Relaxed surfaces of SeTeGe2 (R3m)

Miller indices refer to the conventional cell with roughly a = 3.9 Å, c = 24.6 Å. A slab's termination, or an adsorbate's site, needn't be the most stable one. Unless it was free, the lattice is the bulk crystal's, which may come from another functional.

A (11-20) slab (14 Ge, 7 Se and 7 Te atoms), relaxed in r2SCAN:
28
Lattice="6.7609 0 0 2.2536 8.3121 0 0 0 25.9703" pbc="T T F"
Te 6.657 4.565 6.841
Ge 1.97 2.991 7.312
Ge 4.845 1.319 7.482
Se 2.317 8.233 7.462
Ge 5.565 3.398 8.896
Te 3.28 4.778 8.924
Ge 1.228 1.219 9.109
Se 3.447 0.024 9.254
Te 6.721 4.808 10.939
Ge 2.261 3.369 11.014
Se 0.044 0.157 11.119
Ge 4.504 1.406 11.106
Se 3.383 0.115 12.985
Ge 1.136 1.475 12.985
Ge 5.632 3.365 12.985
Te 3.366 4.899 12.985
Se 0.044 0.157 14.851
Ge 4.504 1.406 14.864
Ge 2.261 3.369 14.956
Te 6.721 4.808 15.031
Se 3.447 0.024 16.716
Ge 1.228 1.219 16.861
Te 3.28 4.778 17.046
Ge 5.565 3.398 17.074
Ge 4.845 1.319 18.488
Se 2.317 8.233 18.508
Ge 1.97 2.991 18.658
Te 6.657 4.565 19.129

A (0 1 -1 11) slab (14 Ge, 7 Se and 7 Te atoms), relaxed in r2SCAN with the first 10 atoms held:
28
Lattice="3.9034 0 0 1.9517 14.9241 0 0 0 27.6119" pbc="T T F"
Ge 3.903 10.976 11.328
Ge 1.952 12.993 12.313
Se 3.903 6.521 12.778
Te 3.903 14.778 12.951
Ge 1.952 8.168 13.21
Ge 3.903 10.186 14.196
Se 1.952 3.714 14.661
Te 1.952 11.97 14.834
Ge 3.903 5.36 15.093
Ge 1.952 7.378 16.079
Se 1.952 14.805 7.274
Ge 1.952 1.424 7.881
Ge 3.903 3.942 8.287
Te 1.952 5.639 8.819
Se 3.903 12.022 9.032
Ge 1.952 13.641 9.524
Ge 1.952 1.033 10.474
Te 3.903 2.802 10.925
Se 1.952 9.305 10.919
Se 3.903 0.929 16.346
Te 3.903 9.155 16.719
Ge 1.952 2.458 16.864
Ge 3.903 4.58 17.945
Se 3.903 12.97 17.959
Te 1.952 6.331 18.614
Ge 1.952 14.369 18.587
Ge 1.952 1.638 19.356
Te 3.903 3.233 20.354

A (10-14) slab (10 Ge, 5 Se and 5 Te atoms), relaxed in r2SCAN with the first 8 atoms held:
20
Lattice="3.9034 0 0 0 9.4555 0 0 0 28.4069" pbc="T T F"
Ge 0 5.01 11.818
Se 1.952 1.643 12.362
Te 0 7.423 13.073
Ge 1.952 3.839 13.735
Ge 1.952 6.621 14.79
Se 0 3.255 15.334
Te 1.952 9.034 16.045
Ge 0 5.451 16.706
Te 0 4.038 6.881
Ge 1.952 0.928 8.048
Ge 1.952 3.461 8.533
Se 0 0.153 9.526
Te 1.952 5.718 10.052
Ge 0 2.312 10.836
Ge 0 8.145 17.732
Se 1.952 4.714 18.197
Te 0 0.768 19.486
Ge 1.952 6.56 19.927
Ge 1.952 8.972 20.897
Se 0 5.746 21.189
